Relaxed surfaces of ZrScPb2Ni2 (P-4m2)

Miller indices refer to the conventional cell with roughly a = 4.4 Å, c = 6.2 Å. A slab's termination, or an adsorbate's site, needn't be the most stable one. Unless it was free, the lattice is the bulk crystal's, which may come from another functional.

A (001) slab (8 Ni, 8 Pb, 4 Sc and 4 Zr atoms), relaxed in RPBE with the first 17 atoms held:
24
Lattice="6.3133 0 0 0 6.3133 0 0 0 27.6608" pbc="T T F"
Ni 4.735 1.578 6.47
Pb 0.149 3.305 7.614
Pb 3.008 6.165 7.614
Zr 6.186 0.128 7.968
Zr 3.284 3.029 7.968
Ni 1.578 1.578 9.347
Ni 4.735 4.735 9.347
Pb 0 0 10.964
Sc 3.157 0 10.964
Sc 0 3.157 10.964
Pb 3.157 3.157 10.964
Ni 4.735 1.578 12.58
Ni 1.578 4.735 12.58
Zr 0 0 14.129
Pb 3.157 0 14.129
Pb 0 3.157 14.129
Zr 3.157 3.157 14.129
Ni 1.578 1.578 15.714
Ni 4.735 4.735 15.714
Sc 0.166 3.323 17.147
Sc 2.99 6.147 17.147
Pb 6.166 0.148 17.409
Pb 3.304 3.009 17.409
Ni 1.578 4.735 18.65

A (001) slab with C added as an adsorbate (1 C, 8 Ni, 8 Pb, 4 Sc and 4 Zr atoms), relaxed in RPBE with the first 17 atoms held:
25
Lattice="6.3133 0 0 0 6.3133 0 0 0 27.6608" pbc="T T F"
Ni 1.578 4.735 6.527
Pb 6.167 0.146 7.769
Pb 3.303 3.01 7.769
Sc 0.164 3.321 8.024
Sc 2.993 6.149 8.024
Ni 1.578 1.578 9.484
Ni 4.735 4.735 9.484
Zr 0 0 11.032
Pb 3.157 0 11.032
Pb 0 3.157 11.032
Zr 3.157 3.157 11.032
Ni 4.735 1.578 12.58
Ni 1.578 4.735 12.58
Pb 0 0 14.197
Sc 3.157 0 14.197
Sc 0 3.157 14.197
Pb 3.157 3.157 14.197
Ni 1.578 1.578 15.851
Ni 4.735 4.735 15.851
Zr 3.041 3.272 17.323
Zr 0.115 6.198 17.323
Pb 3.237 0.08 17.386
Pb 6.233 3.076 17.386
C 1.578 4.735 17.995
Ni 4.735 1.578 18.9

A (001) slab with C added as an adsorbate (1 C, 8 Ni, 8 Pb, 4 Sc and 4 Zr atoms), relaxed in RPBE with the first 17 atoms held:
25
Lattice="6.3133 0 0 0 6.3133 0 0 0 27.6608" pbc="T T F"
Ni 1.578 4.735 6.527
Pb 6.167 0.146 7.769
Pb 3.303 3.01 7.769
Sc 0.164 3.321 8.024
Sc 2.993 6.149 8.024
Ni 1.578 1.578 9.484
Ni 4.735 4.735 9.484
Zr 0 0 11.032
Pb 3.157 0 11.032
Pb 0 3.157 11.032
Zr 3.157 3.157 11.032
Ni 4.735 1.578 12.58
Ni 1.578 4.735 12.58
Pb 0 0 14.197
Sc 3.157 0 14.197
Sc 0 3.157 14.197
Pb 3.157 3.157 14.197
Ni 1.593 1.574 15.869
Ni 4.731 4.75 15.869
Zr 6.084 0.289 17.27
Zr 3.446 2.928 17.27
Pb 0.315 3.472 17.423
Pb 2.817 5.974 17.406
C 5.024 1.867 18.237
Ni 4.025 0.868 19.334

A (001) slab with C added as an adsorbate (1 C, 8 Ni, 8 Pb, 4 Sc and 4 Zr atoms), relaxed in RPBE with the first 17 atoms held:
25
Lattice="6.3133 0 0 0 6.3133 0 0 0 27.6608" pbc="T T F"
Ni 1.578 4.735 6.527
Pb 6.167 0.146 7.769
Pb 3.303 3.01 7.769
Sc 0.164 3.321 8.024
Sc 2.993 6.149 8.024
Ni 1.578 1.578 9.484
Ni 4.735 4.735 9.484
Zr 0 0 11.032
Pb 3.157 0 11.032
Pb 0 3.157 11.032
Zr 3.157 3.157 11.032
Ni 4.735 1.578 12.58
Ni 1.578 4.735 12.58
Pb 0 0 14.197
Sc 3.157 0 14.197
Sc 0 3.157 14.197
Pb 3.157 3.157 14.197
Ni 1.593 1.562 15.865
Ni 4.751 4.72 15.865
Zr 6.163 0.15 17.253
Zr 3.36 2.953 17.269
Pb 0.216 3.33 17.505
Pb 2.983 6.097 17.505
C 4.825 1.488 18.206
Ni 4.054 2.26 19.608

A (001) slab (8 Ni, 8 Pb, 4 Sc and 4 Zr atoms), relaxed in RPBE with the first 17 atoms held:
24
Lattice="6.3133 0 0 0 6.3133 0 0 0 27.6608" pbc="T T F"
Ni 1.578 4.735 6.527
Pb 6.167 0.146 7.769
Pb 3.303 3.01 7.769
Sc 0.164 3.321 8.024
Sc 2.993 6.149 8.024
Ni 1.578 1.578 9.484
Ni 4.735 4.735 9.484
Zr 0 0 11.032
Pb 3.157 0 11.032
Pb 0 3.157 11.032
Zr 3.157 3.157 11.032
Ni 4.735 1.578 12.58
Ni 1.578 4.735 12.58
Pb 0 0 14.197
Sc 3.157 0 14.197
Sc 0 3.157 14.197
Pb 3.157 3.157 14.197
Ni 1.578 1.578 15.85
Ni 4.735 4.735 15.85
Zr 6.19 0.123 17.206
Zr 3.28 3.034 17.206
Pb 0.149 3.306 17.563
Pb 3.007 6.164 17.563
Ni 4.735 1.578 18.698
